Relaxed surfaces of SrGaCu2 (R-3m)

Miller indices refer to the conventional cell with roughly a = 4.2 Å, c = 15.4 Å. A slab's termination, or an adsorbate's site, needn't be the most stable one. Unless it was free, the lattice is the bulk crystal's, which may come from another functional.

A (0001) slab (6 Cu, 3 Ga and 3 Sr atoms), relaxed in PBEsol with the first 4 atoms held:
12
Lattice="4.2147 0 0 -2.1073 3.65 0 0 0 28.9149" pbc="T T F"
Sr 0 2.433 12.966
Cu 2.107 1.217 15.249
Ga 0 0 15.599
Cu 0 2.433 15.949
Sr 0 0 7.848
Cu 0 2.433 9.959
Ga 2.107 1.217 10.339
Cu 0 0 10.743
Sr 2.107 1.217 18.226
Cu 0 0 20.646
Ga 0 2.433 20.795
Cu 2.107 1.217 21.065

A (0001) slab (12 Cu, 6 Ga and 6 Sr atoms), relaxed in PBEsol:
24
Lattice="4.2147 0 0 0 7.3 0 0 0 31.1976" pbc="T T F"
Sr 0 0.034 8.018
Cu 2.107 6.132 10.006
Cu 0 2.445 10.074
Ga 2.107 1.253 10.368
Cu 2.107 3.685 10.414
Ga 0 4.882 10.382
Cu 0 0.011 10.845
Sr 0 2.456 12.983
Sr 2.107 6.063 12.993
Cu 2.107 1.22 15.235
Cu 0 4.869 15.242
Ga 0 0 15.599
Ga 2.107 3.65 15.599
Cu 0 2.431 15.955
Cu 2.107 6.08 15.963
Sr 2.107 1.237 18.205
Sr 0 4.844 18.214
Cu 0 7.289 20.352
Ga 0 2.418 20.816
Cu 2.107 3.615 20.783
Ga 2.107 6.047 20.83
Cu 0 4.855 21.123
Cu 2.107 1.168 21.192
Sr 0 7.266 23.18

A (10-14) slab (12 Cu, 6 Ga and 6 Sr atoms), relaxed in PBEsol:
24
Lattice="4.2147 0 0 0 7.1704 0 0 0 30.1144" pbc="T T F"
Cu 0 2.207 8.012
Sr 2.107 6.923 8.314
Ga 2.107 3.194 8.469
Cu 0 4.451 9.017
Cu 2.107 4.75 10.367
Sr 0 2.2 11.047
Ga 0 5.824 11.037
Cu 2.107 6.89 11.683
Cu 0 0.013 13.077
Ga 2.107 1.095 13.721
Sr 2.107 4.693 13.696
Cu 0 2.18 14.377
Cu 2.107 2.513 15.738
Sr 0 0 16.418
Ga 0 3.598 16.393
Cu 2.107 4.68 17.038
Cu 0 4.974 18.431
Sr 2.107 2.493 19.067
Ga 2.107 6.04 19.077
Cu 0 7.113 19.748
Cu 2.107 0.242 21.097
Ga 0 1.499 21.645
Sr 0 4.941 21.8
Cu 2.107 2.486 22.103

A (10-17) slab (28 Cu, 14 Ga and 14 Sr atoms), relaxed in PBEsol:
56
Lattice="4.2147 0 0 0 20.0263 0 0 0 28.8367" pbc="T T F"
Sr 0 19.678 7.791
Cu 0 5.39 8.639
Cu 2.107 15.341 8.649
Ga 0 16.405 8.847
Ga 2.107 6.462 8.887
Cu 2.107 17.768 9.023
Cu 0 7.784 9.092
Sr 2.107 3.147 9.581
Sr 0 13.086 9.583
Cu 2.107 8.598 10.055
Cu 0 18.395 10.333
Ga 2.107 19.734 10.48
Ga 0 9.696 10.602
Cu 0 0.891 10.836
Cu 2.107 10.912 10.925
Sr 0 6.23 11.559
Sr 2.107 16.157 11.578
Cu 2.107 1.556 12.101
Cu 0 11.566 12.162
Ga 0 2.763 12.459
Ga 2.107 12.759 12.526
Cu 2.107 3.971 12.835
Cu 0 13.957 12.888
Sr 0 19.353 13.413
Sr 2.107 9.317 13.46
Cu 0 4.631 14.082
Cu 2.107 14.63 14.117
Ga 2.107 5.859 14.418
Ga 0 15.872 14.418
Cu 2.107 17.115 14.719
Cu 0 7.088 14.754
Sr 2.107 2.401 15.376
Sr 0 12.392 15.423
Cu 0 17.787 15.948
Cu 2.107 7.748 16.002
Ga 2.107 18.986 16.311
Ga 0 8.955 16.377
Cu 0 0.152 16.674
Cu 2.107 10.163 16.735
Sr 0 5.488 17.278
Sr 2.107 15.588 17.258
Cu 2.107 0.807 17.912
Cu 0 10.827 18.001
Ga 0 2.023 18.235
Ga 2.107 12.011 18.356
Cu 0 13.35 18.504
Cu 2.107 3.121 18.782
Sr 2.107 8.571 19.256
Sr 0 18.658 19.254
Cu 0 3.935 19.745
Cu 2.107 13.976 19.814
Ga 2.107 5.256 19.95
Ga 0 15.34 19.989
Cu 0 6.329 20.198
Cu 2.107 16.403 20.187
Sr 0 12.067 21.045

A (11-26) slab (14 Cu, 7 Ga and 7 Sr atoms), relaxed in PBEsol:
28
Lattice="7.1704 0 0 -2.4773 6.8668 0 0 0 25.7092" pbc="T T F"
Cu 2.286 3.403 7.848
Sr -0.227 1.156 7.915
Ga 3.541 1.296 8.102
Cu 1.907 5.871 8.223
Cu -0.25 6.413 9.368
Ga 0.815 4.193 9.581
Sr 4.487 4.202 9.567
Cu 1.916 1.977 9.831
Cu -0.274 2.493 10.968
Ga 0.787 0.279 11.194
Sr 4.469 0.282 11.198
Cu -0.549 4.985 11.458
Cu 4.443 5.473 12.641
Sr 1.954 3.292 12.855
Ga 5.539 3.292 12.855
Cu 6.636 1.111 13.068
Cu 4.457 1.598 14.251
Sr -0.561 6.301 14.511
Ga 3.121 6.305 14.515
Cu 4.182 4.091 14.741
Cu 1.992 4.607 15.879
Sr -0.579 2.382 16.142
Ga 3.093 2.391 16.128
Cu 4.158 0.171 16.341
Cu 2.001 0.713 17.487
Ga 0.367 5.288 17.607
Sr 4.135 5.427 17.794
Cu 1.622 3.181 17.861
